Relaxed structures: P6/mmm LaCu2(10-11) on F-43m BAs(110)

5 cells of LaCu2(10-11) on 7 of BAs(110), with [11-2-3] along [1-1-2]; the film is strained by +1.8% and −2.9% in the plane and +1.3% along its normal. The learned potential PET-MAD placed the film on the substrate, for up to three pairs of terminations. DFT then relaxed up to 6 Å on each side of the interface, with the rest of the substrate held and the rest of the film rigid, and the same atoms of each slab alone.

The interface (98 As, 98 B, 50 Cu and 25 La atoms), relaxed in r2SCAN+rVV10:
271
Lattice="3.3803 4.7805 0 -16.9015 9.5609 0 0 0 50.4" pbc="T T F"
As -0.003 1.116 7.659
As -10.144 5.897 7.659
As -6.764 5.897 7.659
As -3.384 5.897 7.659
As -0.003 5.897 7.659
As -13.525 10.677 7.659
As -10.144 10.677 7.659
B -1.693 2.119 8.186
B -11.834 6.899 8.186
B -8.454 6.899 8.186
B -5.073 6.899 8.186
B -1.693 6.899 8.186
B -15.214 11.68 8.186
B -11.834 11.68 8.186
As -5.071 3.611 9.5
As -1.69 3.611 9.5
As 1.69 3.611 9.5
B -6.762 4.776 9.485
B -3.381 4.776 9.485
B -0.001 4.776 9.485
B 3.379 4.776 9.485
As -11.831 8.392 9.5
As -8.451 8.392 9.5
As -5.071 8.392 9.5
B -13.522 9.556 9.485
B -10.142 9.556 9.485
B -6.762 9.556 9.485
As -11.831 13.172 9.5
As 0.003 1.188 11.186
B -1.688 2.383 11.203
As -10.138 5.969 11.186
As -6.758 5.969 11.186
As -3.378 5.969 11.186
As 0.003 5.969 11.186
B -11.829 7.164 11.203
B -8.448 7.164 11.203
B -5.068 7.164 11.203
B -1.688 7.164 11.203
As -13.519 10.749 11.186
As -10.138 10.749 11.186
B -15.209 11.944 11.203
B -11.828 11.944 11.203
B 0 0 12.878
As -5.07 3.585 12.878
As -1.69 3.585 12.878
As 1.69 3.585 12.878
B -6.761 4.78 12.878
B -3.38 4.78 12.878
B 0 4.78 12.878
As -11.831 8.366 12.878
As -8.451 8.366 12.878
As -5.07 8.366 12.878
B -13.521 9.561 12.878
B -10.141 9.561 12.878
B -6.761 9.561 12.878
As -11.831 13.146 12.878
As 0 1.195 14.568
B -1.69 2.39 14.568
B 1.69 2.39 14.568
As -10.141 5.976 14.568
As -6.761 5.976 14.568
As -3.38 5.976 14.568
As 0 5.976 14.568
B -11.831 7.171 14.568
B -8.451 7.171 14.568
B -5.07 7.171 14.568
B -1.69 7.171 14.568
As -13.521 10.756 14.568
As -10.141 10.756 14.568
B -11.831 11.951 14.568
B 0 0 16.259
As -5.07 3.585 16.259
As -1.69 3.585 16.259
As 1.69 3.585 16.259
B -6.761 4.78 16.259
B -3.38 4.78 16.259
B 0 4.78 16.259
As -11.831 8.366 16.259
As -8.451 8.366 16.259
As -5.07 8.366 16.259
B -13.521 9.561 16.259
B -10.141 9.561 16.259
B -6.761 9.561 16.259
As -11.831 13.146 16.259
As 0 1.195 17.949
B -1.69 2.39 17.949
B 1.69 2.39 17.949
As -10.141 5.976 17.949
As -6.761 5.976 17.949
As -3.38 5.976 17.949
As 0 5.976 17.949
B -11.831 7.171 17.949
B -8.451 7.171 17.949
B -5.07 7.171 17.949
B -1.69 7.171 17.949
As -13.521 10.756 17.949
As -10.141 10.756 17.949
B -11.831 11.951 17.949
B 0 0 19.639
As -5.07 3.585 19.639
As -1.69 3.585 19.639
As 1.69 3.585 19.639
B -6.761 4.78 19.639
B -3.38 4.78 19.639
B 0 4.78 19.639
As -11.831 8.366 19.639
As -8.451 8.366 19.639
As -5.07 8.366 19.639
B -13.521 9.561 19.639
B -10.141 9.561 19.639
B -6.761 9.561 19.639
As -11.831 13.146 19.639
As 0 1.195 21.329
B -1.69 2.39 21.329
B 1.69 2.39 21.329
As -10.141 5.976 21.329
As -6.761 5.976 21.329
As -3.38 5.976 21.329
As 0 5.976 21.329
B -11.831 7.171 21.329
B -8.451 7.171 21.329
B -5.07 7.171 21.329
B -1.69 7.171 21.329
As -13.521 10.756 21.329
As -10.141 10.756 21.329
B -11.831 11.951 21.329
B 0 0 23.019
As -5.07 3.585 23.019
As -1.69 3.585 23.019
As 1.69 3.585 23.019
B -6.761 4.78 23.019
B -3.38 4.78 23.019
B 0 4.78 23.019
As -11.831 8.366 23.019
As -8.451 8.366 23.019
As -5.07 8.366 23.019
B -13.521 9.561 23.019
B -10.141 9.561 23.019
B -6.761 9.561 23.019
As -11.831 13.146 23.019
As 0 1.195 24.709
B -1.69 2.39 24.709
B 1.69 2.39 24.709
As -10.141 5.976 24.709
As -6.761 5.976 24.709
As -3.38 5.976 24.709
As 0 5.976 24.709
B -11.831 7.171 24.709
B -8.451 7.171 24.709
B -5.07 7.171 24.709
B -1.69 7.171 24.709
As -13.521 10.756 24.709
As -10.141 10.756 24.709
B -11.831 11.951 24.709
As -5.081 3.586 26.407
As -1.704 3.581 26.398
As 1.694 3.578 26.388
B -6.758 4.774 26.398
B -3.392 4.78 26.412
B -0.011 4.763 26.373
As -11.829 8.378 26.394
As -8.451 8.375 26.365
As -5.067 8.364 26.404
B -13.524 9.552 26.406
B -10.139 9.572 26.419
B -6.759 9.552 26.396
As -11.829 13.131 26.403
B -13.516 14.32 26.375
B -1.698 2.324 28.035
B -8.442 7.134 27.973
B -15.199 11.923 28.049
As 0.003 1.17 28.057
As -10.145 5.994 28.085
As -6.754 5.966 28.106
As -3.392 5.962 28.147
As -0.035 5.968 28.061
B -11.812 7.183 28.056
B -5.082 7.157 28.076
B -1.709 7.151 28.077
As -13.518 10.725 28.135
As -10.124 10.777 28.145
B -11.832 11.94 28.099
B -0.046 4.67 29.583
As -8.386 8.3 29.64
As 1.622 3.576 29.733
B -0.002 0.078 29.775
As -1.695 3.447 29.762
As -5.123 3.521 29.844
B -3.363 4.711 29.783
B -6.785 4.796 29.801
As -11.732 8.326 29.799
As -5.126 8.414 29.783
B -6.81 9.594 29.781
As -11.878 13.117 29.817
B -13.498 9.549 29.863
B -10.07 9.573 29.851
Cu 0.428 1.767 31.042
Cu -8.434 10.206 31.175
Cu -12.56 10.959 31.16
Cu -3.369 3.738 31.644
Cu -7.522 4.743 31.768
La -4.99 6.185 31.849
La -0.915 5.467 31.945
La -9.373 7.014 32.015
Cu -6.569 8.867 32.101
Cu -10.63 9.733 32.111
La -13.344 7.87 32.2
Cu -1.603 2.2 32.283
Cu -14.607 10.507 32.327
La -13.907 13.511 32.288
Cu -2.316 7.994 32.44
Cu -6.956 7.137 33.978
Cu 1.224 5.384 34.209
Cu -2.851 6.274 34.174
Cu -10.968 8.251 34.218
Cu -15.033 9.125 34.345
La -8.341 9.815 34.572
La 0.398 2.196 34.658
La -3.603 3.211 34.686
La -4.384 8.847 34.7
La -12.447 10.752 34.7
Cu -1.019 4.899 35.12
Cu -5.132 5.817 35.08
Cu -9.153 6.815 35.144
Cu -13.181 7.726 35.217
Cu -13.915 13.509 35.248
Cu -1.492 3.128 36.893
Cu -5.549 4.084 36.893
Cu -6.225 9.821 36.893
Cu -10.281 10.777 36.893
Cu -14.338 11.733 36.893
La 1.105 4.846 37.355
La -2.951 5.802 37.355
La -7.008 6.758 37.355
La -11.064 7.714 37.355
La -15.12 8.67 37.355
Cu 0.324 1.783 37.817
Cu -3.732 2.74 37.817
Cu -4.409 8.476 37.817
Cu -8.465 9.432 37.817
Cu -12.521 10.388 37.817
Cu -0.111 0.107 39.619
Cu -0.787 5.843 39.619
Cu -4.843 6.799 39.619
Cu -8.9 7.755 39.619
Cu -12.956 8.711 39.619
La -1.585 2.751 39.97
La -5.641 3.707 39.97
La -6.317 9.444 39.97
La -10.373 10.4 39.97
La -14.43 11.356 39.97
Cu 1.03 4.492 40.566
Cu -3.026 5.448 40.566
Cu -7.083 6.404 40.566
Cu -11.139 7.36 40.566
Cu -11.815 13.096 40.566
Cu 0.543 2.665 42.209
Cu -3.513 3.621 42.209
Cu -7.57 4.577 42.209
Cu -8.246 10.314 42.209
Cu -12.302 11.27 42.209
La -0.911 5.311 42.684
La -4.968 6.267 42.684
La -9.024 7.223 42.684
La -13.08 8.179 42.684
La -13.756 13.916 42.684
Cu -1.717 2.196 42.868
Cu -2.393 7.933 42.868
Cu -6.449 8.889 42.868
Cu -10.505 9.845 42.868
Cu -14.562 10.801 42.868

The strained slab of P6/mmm LaCu2(10-11) alone (50 Cu and 25 La atoms), relaxed in r2SCAN+rVV10:
75
Lattice="3.3803 4.7805 0 -16.9015 9.5609 0 0 0 25.6" pbc="T T F"
Cu 0.451 2.518 7.179
Cu -3.605 3.475 7.18
Cu -7.662 4.431 7.179
Cu -8.338 10.167 7.18
Cu -12.394 11.123 7.179
La -1.026 5.147 7.499
La -5.082 6.103 7.499
La -9.139 7.059 7.499
La -13.195 8.015 7.499
La -13.871 13.751 7.499
Cu -1.797 2.085 7.877
Cu -2.474 7.822 7.877
Cu -6.53 8.778 7.877
Cu -10.586 9.734 7.877
Cu -14.643 10.69 7.877
Cu 1.118 5.146 9.598
Cu -2.938 6.101 9.598
Cu -6.995 7.058 9.598
Cu -11.051 8.014 9.598
Cu -15.108 8.97 9.598
La 0.354 2.113 10.121
La -3.702 3.069 10.121
La -4.378 8.806 10.121
La -8.435 9.762 10.121
La -12.491 10.718 10.121
Cu -1.114 4.768 10.554
Cu -5.171 5.724 10.554
Cu -9.227 6.68 10.555
Cu -13.284 7.636 10.554
Cu -13.96 13.373 10.555
Cu -1.549 3.058 12.339
Cu -5.605 4.014 12.339
Cu -6.281 9.75 12.339
Cu -10.337 10.706 12.339
Cu -14.394 11.662 12.339
La 1.049 4.775 12.8
La -3.008 5.732 12.8
La -7.064 6.688 12.8
La -11.12 7.644 12.8
La -15.177 8.6 12.8
Cu 0.268 1.713 13.263
Cu -3.789 2.669 13.263
Cu -4.465 8.406 13.263
Cu -8.521 9.362 13.263
Cu -12.578 10.318 13.263
Cu 3.213 4.817 15.064
Cu -0.843 5.773 15.064
Cu -4.9 6.729 15.064
Cu -8.956 7.685 15.064
Cu -13.012 8.641 15.064
La -1.641 2.681 15.415
La -5.697 3.637 15.415
La -6.373 9.373 15.415
La -10.43 10.329 15.415
La -14.486 11.286 15.415
Cu 0.974 4.421 16.011
Cu -3.083 5.377 16.011
Cu -7.139 6.333 16.011
Cu -11.195 7.29 16.011
Cu -11.872 13.026 16.011
Cu 0.487 2.595 17.655
Cu -3.57 3.551 17.655
Cu -7.626 4.507 17.655
Cu -8.302 10.243 17.655
Cu -12.358 11.2 17.655
La -0.968 5.241 18.129
La -5.024 6.197 18.129
La -9.08 7.153 18.129
La -13.137 8.109 18.129
La -13.813 13.845 18.129
Cu -1.773 2.126 18.313
Cu -2.449 7.862 18.313
Cu -6.505 8.818 18.313
Cu -10.562 9.774 18.313
Cu -14.618 10.73 18.313
